Relaxed structures from a DFT study of these cases:
- Si on In's site with added H near the interface of amorphous Al2O3 on bixbyite In2O3(001)
- Si on In's site near the interface of amorphous Al2O3 on bixbyite In2O3(001)

They can include metastable forms and reference structures, such as a clean host or a free molecule. Learned potentials proposed many of the starting structures, and made any amorphous part.

A periodic cell (Al44HIn47O138Si, charge +2), relaxed in r2SCAN:
231
Lattice="10.1571 0 0 0 10.1571 0 0 0 26.5713" pbc="T T T"
O 9.607 3.239 0.004
O 6.484 4.036 0.14
O 1.97 4.55 0.294
O 3.875 9.497 0.361
In 2.679 7.794 0.942
In 7.878 2.714 1.117
In 0.079 4.989 1.075
In 7.59 7.776 1.127
In 0.21 9.853 1.057
In 5.291 0.6 1.246
In 2.703 2.806 1.232
In 5.338 5.448 1.253
O 9.317 1.264 2.115
O 6.306 9.122 2.136
O 1.183 6.458 2.159
O 4.19 4.064 2.256
O 3.994 6.815 2.341
O 1.708 9.196 2.425
O 8.738 4.157 2.501
O 6.781 6.365 2.53
O 9.059 8.681 2.474
O 3.657 1.365 2.561
O 6.498 1.768 2.64
O 1.374 3.645 2.697
In 7.822 0.15 3.312
In 2.638 5.271 3.308
In 0.467 7.796 3.642
In 5.501 7.793 3.647
In 9.965 2.708 3.679
In 4.902 2.704 3.765
In 2.638 0.198 3.987
In 7.779 5.259 4.055
O 6.418 3.723 4.839
O 9.096 6.845 4.826
O 3.995 8.768 4.756
O 8.723 1.307 4.89
O 1.33 1.759 4.877
O 3.623 4.173 4.948
O 1.715 6.378 4.904
O 6.777 9.238 4.859
O 6.302 6.482 5.248
O 1.23 9.154 5.224
O 4.069 1.384 5.308
O 9.198 4.067 5.302
In 0.133 0.55 6.222
In 7.742 2.725 6.215
In 5.181 4.95 6.226
In 0.143 5.629 6.225
In 2.665 7.822 6.189
In 7.737 7.83 6.185
In 5.213 10.006 6.185
In 2.664 2.749 6.258
O 6.303 1.399 7.204
O 4.076 6.485 7.213
O 9.16 9.187 7.181
O 1.236 4.112 7.345
O 3.628 9.25 7.542
O 1.665 1.352 7.636
O 6.74 4.157 7.556
O 8.72 6.438 7.591
O 6.403 8.787 7.629
O 9.06 1.792 7.696
O 1.329 6.88 7.657
O 3.959 3.723 7.758
In 7.724 0.195 8.401
In 2.635 5.322 8.454
In 4.864 7.838 8.727
In 9.955 7.872 8.715
In 5.544 2.734 8.774
In 0.416 2.763 8.796
In 7.697 5.306 9.028
In 2.676 0.209 9.084
O 3.981 1.77 9.947
O 9.133 3.904 9.898
O 6.43 6.864 9.854
O 1.316 8.836 9.891
O 8.71 9.208 9.949
O 6.811 1.33 9.959
O 3.633 6.389 9.955
O 6.386 4.089 10.322
O 1.357 4.431 10.316
O 4.085 9.176 10.308
O 1.194 1.463 10.395
O 9.332 6.42 10.36
Si 10.145 5.145 11.049
In 7.842 2.774 11.247
In 2.671 7.82 11.243
In 5.2 0.561 11.319
In 5.234 5.608 11.263
In 7.712 7.833 11.302
In 0.105 10.016 11.326
In 2.642 2.664 11.385
O 4.046 4.051 12.104
O 1.067 6.213 12.163
O 6.263 9.148 12.248
O 9.261 4.457 12.329
O 9.161 1.458 12.42
O 6.445 1.898 12.608
O 6.839 6.309 12.564
H 0.683 3.934 12.677
O 4.01 6.885 12.654
O 9.091 8.802 12.655
O 1.67 9.088 12.659
O 3.617 1.276 12.842
O 1.441 3.439 13.065
In 2.732 5.298 13.348
In 7.619 0.142 13.47
In 0.397 7.64 13.761
In 4.915 2.713 13.872
In 5.524 7.701 13.951
In 9.975 2.496 14.136
In 7.933 5.298 14.088
In 2.594 10.116 14.287
O 3.858 4.272 14.757
O 8.923 6.956 14.839
O 6.996 8.908 14.886
O 6.75 3.528 15.044
O 4.181 8.973 15.008
O 1.096 1.229 15.135
O 5.827 1.165 15.137
O 8.677 1.083 15.233
O 9.352 4.142 15.225
O 6.161 6.093 15.2
O 2.051 6.226 15.153
O 1.127 8.782 15.437
Al 7.229 1.958 15.803
Al 8.009 8.014 15.963
Al 4.811 0.08 16.088
Al 0.063 0.025 16.173
O 3.39 1.128 16.236
Al 6.066 4.707 16.241
O 1.591 3.766 16.333
Al 3.054 4.838 16.252
Al 1.647 7.237 16.634
Al 0.051 4.702 16.687
Al 1.959 2.012 16.776
O 9.147 8.983 16.948
O 4.65 4.032 17.075
O 0.102 6.42 17.161
O 7.062 7.528 17.348
O 7.497 4.817 17.371
O 7.273 2.027 17.548
O 0.67 1.001 17.568
O 2.839 6.058 17.561
O 5.611 9.847 17.57
O 1.46 8.435 18.004
O 9.778 3.846 18.263
O 2.472 2.764 18.439
Al 8.007 3.406 18.431
Al 7.608 6.256 18.41
Al 9.878 8.08 18.409
Al 4.202 3.174 18.555
Al 5.869 8.24 18.583
Al 6.507 0.772 18.729
O 4.14 7.933 18.918
Al 0.764 0.665 19.325
Al 1.106 3.558 19.343
Al 2.616 8.682 19.323
O 5.012 1.773 19.362
Al 3.327 6.169 19.363
O 6.232 6.566 19.404
O 8.92 6.896 19.454
O 4.294 4.547 19.636
O 6.821 9.369 19.607
O 9.749 9.492 19.628
O 6.943 3.9 19.715
O 2.474 0.232 19.75
O 7.724 1.431 20.01
O 0.319 2.175 20.178
O 1.877 4.88 20.198
O 2.113 7.304 20.28
Al 5.952 5.312 20.613
Al 8.238 9.813 20.674
Al 3.954 0.992 20.779
Al 6.517 2.557 20.921
O 4.303 6.246 21.208
Al 8.582 6.764 21.272
Al 3.719 4.226 21.416
O 3.117 2.465 21.498
Al 9.299 2.264 21.593
Al 1.677 6.154 21.632
O 5.563 1.215 21.729
O 7.322 5.661 21.748
O 5.468 3.929 21.783
O 7.912 8.355 21.805
O 3.76 9.49 21.773
O 9.187 0.529 22.015
O 10.072 6.105 22.007
O 7.785 2.94 22.104
Al 4.008 7.706 22.193
O 0.175 3.387 22.517
O 2.505 4.672 22.656
Al 1.856 2.86 22.825
O 1.509 0.977 22.948
O 2.413 7.349 22.854
Al 6.962 4.23 23.095
Al 2.952 10.15 23.203
Al 0.022 0.079 23.408
Al 9.981 4.953 23.416
Al 6.958 8.293 23.352
Al 5.746 1.187 23.48
O 5.235 7.731 23.491
O 0.126 8.575 23.959
O 6.915 10.023 23.984
O 4.121 0.932 24.122
O 6.185 2.73 24.168
O 8.454 4.668 24.18
O 6.139 5.383 24.182
O 7.965 7.377 24.447
Al 1.771 7.709 24.532
O 1.679 3.173 24.61
O 0.874 5.884 24.571
O 2.511 9.356 24.662
O 9.505 1.069 24.782
Al 4.848 6.37 24.889
Al 2.342 4.893 25.18
O 4.121 4.6 25.317
Al 7.508 5.796 25.267
Al 7.936 0.368 25.376
Al 9.464 7.783 25.4
O 3.148 6.823 25.454
Al 0.479 2.27 25.572
Al 5.285 3.286 25.573
Al 3.238 0.488 25.749
O 6.032 6.749 26.296
O 0.886 8.09 26.34
O 8.622 9.162 26.311
O 4.231 2.027 26.439
O 1.601 1.189 26.533
O 6.962 1.183 26.533
O 8.801 6.35 26.555

A periodic cell (Al44HIn47O138Si, charge +2), relaxed in r2SCAN:
231
Lattice="10.1571 0 0 0 10.1571 0 0 0 26.5713" pbc="T T T"
O 9.613 3.235 0.001
O 6.486 4.031 0.142
O 1.975 4.555 0.283
O 3.881 9.496 0.354
In 2.687 7.79 0.928
In 0.215 9.849 1.044
In 7.883 2.71 1.109
In 0.083 4.99 1.057
In 7.591 7.773 1.115
In 5.298 0.598 1.235
In 2.708 2.808 1.217
In 5.34 5.446 1.242
O 9.323 1.256 2.11
O 6.31 9.119 2.133
O 1.188 6.449 2.156
O 4.196 4.062 2.254
O 3.999 6.813 2.337
O 1.713 9.188 2.412
O 3.665 1.365 2.549
O 8.75 4.152 2.496
O 6.787 6.359 2.524
O 9.062 8.673 2.468
O 6.506 1.763 2.636
O 1.387 3.637 2.693
In 7.827 0.141 3.304
In 2.646 5.265 3.302
In 0.469 7.785 3.628
In 5.513 7.784 3.641
In 9.974 2.699 3.667
In 4.911 2.698 3.752
In 2.646 0.193 3.963
In 7.795 5.253 4.043
O 4.006 8.767 4.744
O 6.435 3.708 4.831
O 9.107 6.836 4.831
O 8.729 1.297 4.885
O 1.336 1.745 4.867
O 1.727 6.364 4.905
O 6.79 9.224 4.859
O 3.636 4.169 4.952
O 6.325 6.469 5.243
O 1.234 9.146 5.198
O 4.083 1.371 5.292
O 9.21 4.054 5.301
In 0.132 0.524 6.203
In 2.679 2.722 6.24
In 7.748 2.709 6.212
In 5.227 4.927 6.214
In 0.142 5.619 6.222
In 2.669 7.839 6.163
In 7.75 7.817 6.193
In 5.228 9.998 6.179
O 6.308 1.387 7.207
O 4.124 6.502 7.181
O 9.176 9.165 7.19
O 1.242 4.089 7.368
O 3.636 9.238 7.537
O 1.674 1.323 7.608
O 6.778 4.144 7.572
O 8.738 6.415 7.621
O 1.334 6.888 7.625
O 6.412 8.772 7.627
O 9.055 1.767 7.687
O 3.994 3.707 7.726
In 2.696 5.347 8.296
In 7.728 0.172 8.409
In 4.873 7.829 8.731
In 9.957 7.839 8.745
In 0.411 2.697 8.772
In 5.561 2.722 8.792
In 2.683 0.196 9.08
In 7.725 5.285 9.076
O 6.379 6.832 9.865
O 1.319 8.811 9.902
O 8.702 9.17 9.95
O 6.829 1.322 9.96
O 3.99 1.741 9.96
O 9.261 3.869 9.996
O 3.527 6.305 9.978
O 6.42 4.078 10.324
O 4.102 9.15 10.295
O 1.213 1.442 10.357
O 1.345 4.654 10.361
O 9.226 6.374 10.441
H 2.102 5.182 10.676
Si 10.033 5.134 11.244
In 5.234 0.548 11.326
In 7.847 2.765 11.29
In 5.21 5.575 11.295
In 7.679 7.816 11.332
In 2.699 7.864 11.282
In 0.087 10.004 11.334
In 2.666 2.507 11.514
O 4.058 4.006 12.089
O 0.906 6.183 12.262
O 6.256 9.143 12.258
O 9.171 1.436 12.39
O 9.021 4.43 12.403
O 6.447 1.886 12.624
O 6.758 6.337 12.603
O 3.925 6.827 12.671
O 9.072 8.795 12.663
O 1.656 9.101 12.665
O 3.688 1.188 12.88
O 1.472 3.452 12.902
In 2.616 5.189 13.368
In 7.631 0.147 13.489
In 0.37 7.657 13.805
In 4.924 2.715 13.9
In 10.073 2.662 13.979
In 5.473 7.689 13.967
In 7.89 5.31 14.129
In 2.565 10.125 14.332
O 3.859 4.283 14.762
O 8.883 6.976 14.86
O 6.954 8.922 14.89
O 4.164 8.977 15.029
O 1.082 1.309 15.1
O 6.74 3.556 15.055
O 8.698 1.115 15.199
O 5.846 1.194 15.164
O 9.345 4.153 15.245
O 6.122 6.115 15.24
O 2.045 6.258 15.158
O 1.097 8.836 15.436
Al 7.269 1.991 15.793
Al 7.983 8.053 15.968
Al 4.819 0.096 16.085
Al 10.155 0.118 16.124
O 3.384 1.141 16.221
O 1.599 3.809 16.333
Al 6.054 4.72 16.264
Al 3.064 4.87 16.256
Al 1.649 7.26 16.643
Al 1.946 2.042 16.74
Al 0.051 4.729 16.685
O 9.131 9.032 16.931
O 4.64 4.045 17.084
O 0.099 6.453 17.161
O 7.492 4.839 17.379
O 7.06 7.557 17.361
O 0.656 1.037 17.541
O 7.297 2.044 17.544
O 2.847 6.086 17.568
O 5.605 9.867 17.577
O 1.46 8.459 18.004
O 9.783 3.881 18.27
O 2.465 2.774 18.43
Al 8.016 3.43 18.43
Al 7.608 6.281 18.411
Al 9.869 8.115 18.383
Al 4.191 3.183 18.555
Al 5.866 8.262 18.589
Al 6.517 0.791 18.721
O 4.142 7.953 18.933
Al 0.766 0.687 19.293
Al 1.108 3.573 19.339
Al 2.611 8.696 19.326
O 5.018 1.791 19.363
Al 3.343 6.191 19.365
O 6.232 6.581 19.409
O 8.922 6.923 19.449
O 4.297 4.557 19.635
O 6.822 9.389 19.608
O 9.748 9.518 19.613
O 2.474 0.249 19.745
O 6.948 3.91 19.717
O 7.73 1.445 20.013
O 0.319 2.187 20.167
O 1.887 4.88 20.214
O 2.116 7.313 20.28
Al 5.956 5.317 20.609
Al 8.244 9.826 20.666
Al 3.953 1.003 20.771
Al 6.514 2.565 20.916
O 4.302 6.253 21.208
Al 8.584 6.775 21.262
Al 3.714 4.238 21.413
O 3.118 2.474 21.496
Al 9.295 2.27 21.576
Al 1.678 6.162 21.627
O 5.561 1.222 21.726
O 7.324 5.672 21.747
O 5.467 3.938 21.782
O 7.917 8.365 21.8
O 3.76 9.496 21.768
O 9.188 0.537 22.012
O 10.072 6.112 22.002
O 7.783 2.946 22.101
Al 4.008 7.715 22.186
O 0.174 3.39 22.511
O 2.51 4.678 22.672
Al 1.856 2.864 22.818
O 1.512 0.982 22.947
O 2.415 7.354 22.851
Al 6.963 4.236 23.086
Al 2.954 10.156 23.198
Al 6.961 8.296 23.341
Al 0.023 0.084 23.398
Al 9.98 4.957 23.405
Al 5.749 1.191 23.473
O 5.237 7.734 23.486
O 0.13 8.58 23.955
O 6.916 10.025 23.98
O 4.125 0.933 24.12
O 6.189 2.732 24.166
O 8.457 4.671 24.175
O 6.141 5.384 24.181
O 7.966 7.381 24.441
Al 1.773 7.713 24.524
O 1.681 3.172 24.607
O 0.871 5.889 24.568
O 2.514 9.359 24.657
O 9.508 1.068 24.779
Al 4.851 6.376 24.881
Al 2.344 4.891 25.161
O 4.125 4.605 25.322
Al 7.513 5.8 25.255
Al 7.939 0.365 25.368
O 3.152 6.828 25.447
Al 9.469 7.781 25.39
Al 0.482 2.267 25.564
Al 5.289 3.289 25.567
Al 3.243 0.488 25.741
O 6.036 6.752 26.293
O 0.889 8.089 26.337
O 8.626 9.159 26.306
O 4.237 2.028 26.435
O 1.606 1.189 26.529
O 6.969 1.177 26.532
O 8.804 6.349 26.549

A periodic cell (Al44HIn47O138Si, charge +2), relaxed in r2SCAN:
231
Lattice="10.1571 0 0 0 10.1571 0 0 0 26.5713" pbc="T T T"
O 6.477 4.029 0.136
O 1.967 4.537 0.3
O 3.871 9.486 0.356
In 2.676 7.781 0.948
In 7.872 2.699 1.111
In 0.073 4.973 1.081
In 7.593 7.758 1.133
In 0.209 9.839 1.059
In 5.29 0.582 1.242
In 2.699 2.788 1.239
In 5.338 5.433 1.258
O 9.31 1.243 2.096
O 6.301 9.099 2.134
O 1.185 6.439 2.157
O 4.19 4.043 2.256
O 3.994 6.795 2.34
O 1.706 9.173 2.422
O 8.736 4.132 2.496
O 6.786 6.341 2.53
O 9.061 8.658 2.476
O 3.654 1.339 2.557
O 6.495 1.744 2.631
O 1.368 3.624 2.698
In 7.813 0.119 3.307
In 2.639 5.245 3.31
In 0.464 7.762 3.647
In 9.961 2.672 3.674
In 5.507 7.76 3.652
In 4.897 2.67 3.764
In 2.644 0.162 3.986
In 7.775 5.215 4.056
O 6.418 3.676 4.83
O 9.1 6.792 4.823
O 3.994 8.725 4.759
O 8.72 1.265 4.863
O 1.326 1.712 4.862
O 3.62 4.132 4.945
O 1.717 6.339 4.905
O 6.781 9.189 4.862
O 6.297 6.432 5.243
O 1.241 9.106 5.218
O 4.068 1.34 5.303
O 9.194 4.018 5.298
In 0.127 0.486 6.199
In 2.652 2.705 6.249
In 7.737 2.67 6.21
In 5.181 4.899 6.227
In 0.147 5.574 6.227
In 2.674 7.778 6.198
In 7.739 7.759 6.188
In 5.21 9.954 6.185
O 6.296 1.342 7.197
O 4.087 6.436 7.224
O 9.172 9.099 7.168
O 1.234 4.058 7.341
O 6.721 4.098 7.543
O 1.673 1.292 7.618
O 9.067 1.67 7.623
O 8.729 6.367 7.601
O 6.408 8.716 7.624
O 3.644 9.199 7.56
O 1.347 6.829 7.651
O 3.942 3.671 7.752
In 7.728 0.116 8.371
In 2.645 5.278 8.462
In 4.891 7.77 8.741
In 9.985 7.819 8.713
In 0.396 2.682 8.763
In 5.513 2.668 8.759
In 7.746 5.184 9.032
In 2.693 0.188 9.09
O 8.97 3.591 9.732
O 6.726 1.168 9.93
O 6.486 6.793 9.877
O 1.357 8.791 9.899
O 8.738 9.163 9.948
O 3.961 1.756 9.998
O 3.672 6.342 9.986
O 6.35 3.997 10.307
O 1.362 4.449 10.255
O 9.461 6.347 10.328
O 4.126 9.141 10.309
O 1.218 1.433 10.38
In 7.798 2.584 11.121
Si 0.295 5.319 11.161
In 5.289 5.547 11.293
In 2.748 7.824 11.28
In 7.745 7.797 11.301
In 0.152 9.989 11.311
In 5.178 0.505 11.36
In 2.625 2.665 11.444
H 8.438 5.132 12.031
O 1.21 6.328 12.142
O 4.131 4.021 12.205
O 9.289 4.616 12.204
O 6.277 9.059 12.291
O 9.194 1.466 12.387
O 7.123 6.033 12.449
O 6.47 1.82 12.61
O 9.122 8.784 12.648
O 4.101 6.846 12.689
O 1.714 9.117 12.674
O 3.646 1.262 12.88
O 1.511 3.574 12.958
In 2.735 5.265 13.431
In 7.685 0.141 13.453
In 0.443 7.705 13.841
In 4.93 2.747 13.851
In 10.101 2.691 13.945
In 5.432 7.824 14.03
In 2.538 0.055 14.325
In 7.874 5.402 14.315
O 3.95 4.391 14.882
O 8.884 7.092 14.885
O 6.945 9.01 14.917
O 1.868 6.462 14.992
O 1.062 1.394 15.132
O 6.729 3.589 15.05
O 4.108 9.046 15.086
O 8.679 1.146 15.196
O 5.78 1.258 15.184
O 9.371 4.211 15.194
O 6.081 6.173 15.214
O 1.064 8.967 15.461
Al 7.236 2.002 15.784
Al 7.982 8.151 15.998
Al 4.768 0.17 16.128
Al 10.127 0.177 16.143
Al 5.961 4.737 16.221
O 3.348 1.206 16.27
O 1.593 3.853 16.32
Al 3.131 4.746 16.409
Al 1.635 7.305 16.609
Al 0.052 4.773 16.668
Al 1.9 2.072 16.76
O 9.114 9.095 16.982
O 4.658 4.002 17.17
O 0.098 6.483 17.151
O 7.441 4.874 17.329
O 7.033 7.589 17.343
O 7.283 2.053 17.538
O 2.85 6.112 17.499
O 0.623 1.079 17.57
O 5.582 9.893 17.589
O 1.458 8.468 18.005
O 9.745 3.907 18.227
O 2.432 2.829 18.429
Al 7.973 3.468 18.387
Al 7.587 6.307 18.384
Al 9.869 8.144 18.401
Al 4.169 3.155 18.632
Al 5.842 8.275 18.589
Al 6.517 0.795 18.732
O 4.119 7.956 18.919
Al 0.751 0.713 19.318
Al 1.055 3.615 19.331
Al 2.604 8.725 19.329
O 5.005 1.775 19.392
Al 3.292 6.2 19.372
O 6.208 6.582 19.383
O 8.901 6.941 19.434
O 6.818 9.384 19.604
O 9.751 9.531 19.638
O 2.464 0.277 19.749
O 6.918 3.913 19.696
O 4.248 4.564 19.664
O 7.711 1.438 20.023
O 1.812 4.964 20.138
O 0.295 2.224 20.168
O 2.112 7.356 20.298
Al 5.949 5.337 20.606
Al 8.231 9.835 20.679
Al 3.954 1.001 20.805
Al 6.516 2.568 20.922
O 4.304 6.267 21.216
Al 8.575 6.79 21.259
O 3.123 2.49 21.503
Al 3.741 4.249 21.451
Al 9.291 2.284 21.593
Al 1.658 6.183 21.624
O 5.562 1.23 21.744
O 7.318 5.684 21.731
O 5.478 3.948 21.784
O 7.905 8.375 21.805
O 3.75 9.506 21.774
O 9.184 0.55 22.017
O 10.057 6.128 22.005
O 7.782 2.966 22.096
Al 3.999 7.722 22.2
O 0.166 3.403 22.518
O 2.477 4.693 22.617
Al 1.846 2.874 22.817
O 1.506 0.989 22.941
O 2.406 7.361 22.859
Al 6.959 4.244 23.094
Al 2.944 0.002 23.21
Al 0.018 0.088 23.406
Al 9.973 4.97 23.413
Al 6.953 8.3 23.353
Al 5.747 1.192 23.492
O 5.227 7.748 23.497
O 0.119 8.582 23.959
O 6.918 10.029 23.985
O 4.12 0.932 24.126
O 6.179 2.742 24.165
O 8.446 4.679 24.175
O 6.133 5.4 24.171
O 7.959 7.383 24.446
Al 1.764 7.715 24.538
O 1.68 3.183 24.602
O 0.872 5.888 24.57
O 2.5 9.363 24.664
O 9.506 1.072 24.783
Al 4.842 6.374 24.892
Al 2.335 4.899 25.194
O 4.114 4.599 25.301
Al 7.5 5.803 25.266
Al 7.94 0.364 25.379
Al 9.458 7.783 25.4
O 3.142 6.821 25.458
Al 0.482 2.274 25.57
Al 5.275 3.282 25.575
Al 3.235 0.486 25.754
O 6.028 6.74 26.298
O 0.884 8.084 26.336
O 8.62 9.158 26.316
O 4.227 2.022 26.441
O 1.601 1.19 26.53
O 6.951 1.179 26.521
O 9.6 3.238 26.566
O 8.799 6.346 26.551

A periodic cell (Al44HIn47O138Si, charge +2), relaxed in r2SCAN:
231
Lattice="10.1571 0 0 0 10.1571 0 0 0 26.5713" pbc="T T T"
O 9.611 3.237 0.002
O 6.481 4.028 0.147
O 1.974 4.547 0.298
O 3.878 9.495 0.361
In 2.684 7.789 0.941
In 7.881 2.707 1.115
In 0.079 4.984 1.074
In 7.593 7.768 1.125
In 0.215 9.848 1.055
In 5.297 0.593 1.242
In 2.704 2.797 1.232
In 5.34 5.443 1.253
O 9.32 1.253 2.11
O 6.306 9.111 2.137
O 1.186 6.447 2.16
O 4.192 4.057 2.256
O 3.996 6.808 2.342
O 1.71 9.184 2.425
O 8.742 4.146 2.503
O 6.784 6.356 2.532
O 9.062 8.668 2.475
O 3.659 1.353 2.559
O 6.503 1.757 2.639
O 1.379 3.632 2.702
In 7.821 0.132 3.306
In 2.641 5.26 3.308
In 0.465 7.777 3.643
In 9.97 2.689 3.677
In 5.504 7.778 3.651
In 4.904 2.69 3.758
In 2.644 0.178 3.985
In 7.778 5.241 4.056
O 6.417 3.704 4.836
O 9.097 6.821 4.831
O 3.995 8.747 4.763
O 8.726 1.28 4.879
O 1.331 1.732 4.877
O 3.632 4.158 4.948
O 1.714 6.354 4.907
O 6.778 9.219 4.863
O 1.233 9.128 5.22
O 4.081 1.363 5.302
O 9.192 4.039 5.305
O 6.3 6.459 5.253
In 0.131 0.51 6.216
In 2.677 2.725 6.242
In 7.727 2.684 6.191
In 5.184 4.927 6.238
In 0.135 5.6 6.228
In 2.663 7.801 6.193
In 7.737 7.807 6.189
In 5.212 9.982 6.194
O 6.304 1.375 7.218
O 4.074 6.463 7.226
O 9.164 9.146 7.193
O 1.252 4.082 7.333
O 1.7 1.304 7.619
O 6.734 4.126 7.569
O 8.707 6.407 7.605
O 1.316 6.853 7.649
O 6.394 8.753 7.633
O 3.625 9.224 7.554
O 9.079 1.734 7.67
O 3.948 3.701 7.766
In 7.713 0.144 8.415
In 2.626 5.314 8.453
In 4.847 7.816 8.745
In 9.95 7.819 8.741
In 0.545 2.707 8.798
In 5.518 2.715 8.802
H 8.412 2.865 8.826
In 2.686 0.182 9.112
In 7.65 5.329 9.055
O 8.81 3.454 9.504
O 6.397 6.867 9.888
O 1.313 8.791 9.905
O 6.787 1.302 9.966
O 3.963 1.771 9.992
O 3.592 6.356 9.987
O 8.704 9.15 9.956
O 6.367 4.097 10.343
O 1.142 4.403 10.263
O 4.091 9.161 10.322
O 1.23 1.419 10.393
O 9.29 6.266 10.366
In 7.787 2.766 11.316
Si 0.1 5.235 11.271
In 5.207 5.598 11.317
In 2.685 7.835 11.293
In 7.698 7.818 11.338
In 0.106 9.995 11.335
In 5.193 0.55 11.357
In 2.639 2.631 11.491
O 4.111 4.023 12.187
O 9.15 4.388 12.203
O 1.046 6.271 12.185
O 6.264 9.142 12.27
O 9.167 1.448 12.383
O 6.814 6.321 12.594
O 6.439 1.872 12.651
O 3.974 6.859 12.693
O 9.096 8.785 12.662
O 1.672 9.12 12.671
O 3.656 1.248 12.884
O 1.542 3.529 12.989
In 2.678 5.254 13.433
In 7.654 0.15 13.479
In 4.905 2.747 13.901
In 10.088 2.691 13.93
In 0.419 7.694 13.856
In 5.482 7.733 13.981
In 7.907 5.346 14.118
In 2.555 0.02 14.328
O 3.928 4.387 14.852
O 8.878 7.021 14.852
O 6.949 8.971 14.909
O 6.757 3.576 15.04
O 1.857 6.445 15.003
O 4.149 9.007 15.037
O 1.067 1.379 15.111
O 8.688 1.137 15.196
O 5.809 1.238 15.186
O 9.373 4.21 15.177
O 6.154 6.15 15.238
O 1.081 8.951 15.459
Al 7.255 2 15.787
Al 7.981 8.082 15.971
Al 4.8 0.12 16.098
Al 10.133 0.163 16.128
O 3.368 1.171 16.232
Al 6.062 4.738 16.239
O 1.612 3.847 16.317
Al 3.159 4.74 16.398
Al 0.056 4.766 16.648
Al 1.646 7.289 16.609
Al 1.92 2.055 16.728
O 9.123 9.058 16.945
O 4.705 4.002 17.14
O 0.104 6.476 17.155
O 7.499 4.856 17.363
O 7.058 7.572 17.359
O 7.303 2.047 17.543
O 2.867 6.098 17.5
O 0.645 1.063 17.554
O 5.593 9.877 17.584
O 1.473 8.457 18.001
O 9.784 3.889 18.225
O 2.474 2.813 18.406
Al 8.015 3.446 18.408
Al 7.616 6.295 18.401
Al 9.877 8.129 18.378
Al 4.21 3.154 18.604
Al 5.865 8.264 18.586
Al 6.532 0.786 18.722
O 4.14 7.941 18.92
Al 0.769 0.699 19.3
Al 1.096 3.596 19.313
Al 2.621 8.71 19.32
O 5.03 1.772 19.387
Al 3.321 6.19 19.362
O 6.236 6.577 19.401
O 8.927 6.933 19.444
O 4.284 4.557 19.647
O 6.831 9.382 19.605
O 9.761 9.524 19.618
O 2.482 0.263 19.742
O 6.949 3.903 19.708
O 7.736 1.435 20.02
O 1.857 4.934 20.148
O 0.323 2.21 20.158
O 2.132 7.338 20.292
Al 5.969 5.322 20.608
Al 8.251 9.826 20.668
Al 3.966 0.996 20.792
Al 6.529 2.558 20.921
O 4.316 6.252 21.215
Al 8.591 6.782 21.26
Al 3.746 4.244 21.433
O 3.134 2.482 21.497
Al 9.304 2.275 21.575
Al 1.678 6.17 21.618
O 5.573 1.222 21.741
O 7.336 5.674 21.742
O 5.487 3.939 21.784
O 7.922 8.369 21.803
O 3.764 9.499 21.773
O 9.204 0.541 22.009
O 10.076 6.119 22.003
O 7.794 2.949 22.103
Al 4.011 7.714 22.19
O 0.178 3.395 22.51
O 2.496 4.684 22.627
Al 1.859 2.87 22.812
O 1.521 0.987 22.948
O 2.42 7.354 22.855
Al 6.973 4.237 23.091
Al 2.959 10.156 23.207
Al 6.965 8.299 23.346
Al 0.031 0.088 23.402
Al 9.989 4.962 23.407
Al 5.757 1.191 23.487
O 5.24 7.739 23.491
O 0.133 8.583 23.959
O 6.926 10.026 23.985
O 4.131 0.932 24.128
O 6.194 2.736 24.172
O 8.464 4.676 24.177
O 6.147 5.389 24.179
O 7.97 7.384 24.446
Al 1.776 7.713 24.529
O 1.685 3.185 24.602
O 0.881 5.89 24.57
O 2.516 9.359 24.663
O 9.514 1.072 24.781
Al 4.854 6.375 24.886
Al 2.344 4.899 25.187
O 4.123 4.602 25.308
Al 7.517 5.804 25.259
Al 7.947 0.367 25.376
Al 9.471 7.786 25.398
O 3.153 6.825 25.457
Al 0.487 2.275 25.566
Al 5.286 3.287 25.573
Al 3.244 0.488 25.75
O 6.038 6.747 26.297
O 0.892 8.09 26.34
O 8.629 9.161 26.314
O 4.236 2.027 26.442
O 1.607 1.193 26.53
O 6.967 1.177 26.532
O 8.807 6.349 26.553
